Relaxed structures from a DFT study of the aqueous cleavage of the In-P bond of In(OH)2(H2O)-PH2 (a cluster model of InP) by acetic acid; 3 further explicit waters

They can include metastable forms and fragments. Learned potentials proposed many of the starting structures.

The reactants' complex (2 C, 16 H, 1 In, 8 O and 1 P atoms, singlet), relaxed in B3LYP-D4 in a continuum of water:
28
pbc="F F F"
O -1.271 -0.154 0.081
In 0.12 -1.588 0.987
O 0.2 -3.028 -0.492
O 1.808 -0.343 0.359
P -0.057 -1.787 3.465
O -0.744 2.205 0.971
C 0.367 2.654 1.383
C 0.382 4.035 2.011
O 1.461 2.016 1.335
O -0.943 -0.268 -2.596
O 1.772 -0.062 -2.301
O -1.268 -2.918 -2.685
H -1.194 -0.133 -0.912
H 0.217 -3.912 -0.094
H 1.647 0.599 0.719
H 1.836 -0.258 -0.638
H -0.536 -0.452 3.582
H -1.36 -2.354 3.394
H -1.022 0.78 0.413
H 0.21 3.92 3.095
H 1.357 4.523 1.874
H -0.421 4.666 1.606
H -1.482 0.244 -3.217
H -1.155 -1.23 -2.752
H 2.182 -0.806 -2.769
H 0.808 -0.124 -2.511
H -2.168 -3.207 -2.474
H -0.749 -3.019 -1.831

The products' complex (2 C, 16 H, 1 In, 8 O and 1 P atoms, singlet), relaxed in B3LYP-D4 in a continuum of water:
28
pbc="F F F"
O -1.55 0.306 1.985
In -0.14 -0.637 0.802
O 1.581 -0.132 2.179
O -1.792 -0.96 -0.736
P -1.745 1.723 -2.751
O 2.641 1.286 0.242
C 1.894 1.169 -0.751
C 2.221 1.866 -2.05
O 0.801 0.479 -0.762
O 0.402 -2.633 0.782
O 2.517 -2.677 2.39
O -3.828 -0.658 1.019
H -1.254 0.348 2.907
H 2.144 0.421 1.562
H -2.655 -0.929 -0.24
H -1.834 -0.218 -1.382
H -1.306 2.884 -2.068
H -2.755 2.371 -3.507
H 2.074 -0.975 2.36
H 3.216 2.326 -2.013
H 1.463 2.644 -2.232
H 2.162 1.151 -2.884
H -0.378 -3.207 0.809
H -3.07 -0.3 1.563
H 2.337 -3.095 3.246
H 1.704 -2.842 1.835
H -4.095 -1.48 1.457
H -0.753 1.77 -3.763

An intermediate (2 C, 16 H, 1 In, 8 O and 1 P atoms, singlet), relaxed in B3LYP-D4 in a continuum of water:
28
pbc="F F F"
O 1.245 -0.001 -0.914
In -0.54 -1.041 -0.534
O 1.906 -2.145 2.43
O -0.335 -0.902 1.679
P -1.161 -3.408 -1.04
O -2.032 0.574 -0.323
C -2.223 0.854 -1.564
C -3.167 1.974 -1.904
O -1.607 0.211 -2.451
O 0.903 2.486 -0.008
O -0.117 1.669 2.37
O 3.319 -1.011 0.419
H 1.033 1.577 -0.404
H 0.474 -1.393 2.001
H 0.546 1.838 3.056
H -0.236 0.045 1.989
H -0.494 -3.392 -2.297
H -0.037 -3.925 -0.337
H 1.875 -3.101 2.276
H -3.415 1.974 -2.972
H -4.08 1.897 -1.296
H -2.677 2.927 -1.647
H 2.568 -0.6 -0.1
H 0.204 2.895 -0.54
H 2.496 -1.782 1.716
H 0.267 2.047 1.535
H 1.43 -0.003 -1.866
H 3.857 -0.266 0.726

An intermediate (2 C, 16 H, 1 In, 8 O and 1 P atoms, singlet), relaxed in B3LYP-D4 in a continuum of water:
28
pbc="F F F"
O 0.675 -1.03 -0.868
In -0.774 0.613 -0.988
O -0.571 -3.368 -0.763
O -1.847 0.078 0.742
P -1.875 1.043 -3.185
O 1.689 1.884 -1.83
C 1.514 2.356 -0.692
C 2.504 3.297 -0.052
O 0.48 2.048 0.026
O -2.618 -2.468 0.749
O 2.066 -0.696 1.367
O -0.146 -0.059 2.794
H 0.243 -1.934 -0.822
H -0.084 -4.037 -0.258
H 2.611 0.102 1.295
H -2.59 0.685 0.885
H -2.723 -0.093 -3.067
H -0.863 0.339 -3.896
H -1.353 -3.127 -0.198
H 1.981 4.165 0.375
H 3.262 3.627 -0.773
H 2.999 2.77 0.78
H -3.475 -2.533 0.302
H -2.389 -1.493 0.74
H -0.438 -0.787 3.364
H 1.307 -0.442 1.957
H 1.244 -0.935 -0.046
H -0.827 -0.006 2.063

An intermediate (2 C, 16 H, 1 In, 8 O and 1 P atoms, singlet), relaxed in B3LYP-D4 in a continuum of water:
28
pbc="F F F"
O 0.556 1.856 1.11
In -0.452 0.705 -0.331
O -0.547 1.58 -2.234
O 1.496 -0.347 -0.934
P -2.924 1.566 0.43
O -0.668 -1.101 1.081
C -1.197 -1.833 0.177
C -1.537 -3.262 0.478
O -1.401 -1.329 -0.967
O 2.828 0.545 1.269
O 1.66 -1.677 2.556
O 1.763 0.898 -3.324
H 0.595 2.781 0.824
H -0.78 2.518 -2.158
H 2.178 -0.102 -0.261
H 1.788 0.05 -1.797
H -4.038 1.077 -0.279
H -3.316 1.307 1.758
H 2.191 -0.935 2.198
H -2.167 -3.697 -0.307
H -0.594 -3.83 0.543
H -2.033 -3.332 1.456
H 3.628 1.086 1.329
H 2.043 1.177 1.284
H 0.802 -1.579 2.094
H -3.148 2.955 0.352
H 2.384 1.642 -3.336
H 0.891 1.282 -3.01

An intermediate (2 C, 16 H, 1 In, 8 O and 1 P atoms, singlet), relaxed in B3LYP-D4 in a continuum of water:
28
pbc="F F F"
O -2.236 -0.855 0.424
In -0.481 0.317 0.501
O -1.526 2.15 -0.392
O 0.775 -1.504 1.105
P 1.909 1.635 0.392
O 0.084 -0.242 -1.575
C -0.125 0.381 -2.677
C 0.439 -0.269 -3.919
O -0.756 1.463 -2.765
O -0.646 0.998 2.499
O 1.098 -0.627 3.651
O -1.261 -3.266 0.842
H -2.656 -0.769 -0.445
H -1.13 2.989 -0.103
H 0.157 -2.283 1.097
H 1.019 -1.348 2.055
H 2.339 2.395 1.498
H 2.037 2.584 -0.641
H -1.277 2.031 -1.366
H 1.524 -0.413 -3.795
H 0.243 0.336 -4.813
H -0.01 -1.267 -4.041
H -1.542 0.826 2.827
H -1.755 -2.403 0.675
H 0.439 0.06 3.326
H 1.918 -0.139 3.82
H -1.632 -3.624 1.662
H 3.052 0.846 0.158

A reactant or product on its own (6 H, 1 In, 3 O and 1 P atoms, singlet), relaxed in B3LYP-D4 in a continuum of water:
11
pbc="F F F"
O -0.096 2.036 -0.997
In -0.152 0.07 -0.342
O -2.199 -0.235 -0.43
O -0.206 0.541 1.936
P 1.709 -1.598 -0.503
H 0.818 2.29 -1.194
H -2.398 -1.174 -0.298
H -0.864 1.218 2.169
H 0.638 0.872 2.288
H 0.824 -2.685 -0.745
H 1.926 -1.335 -1.884
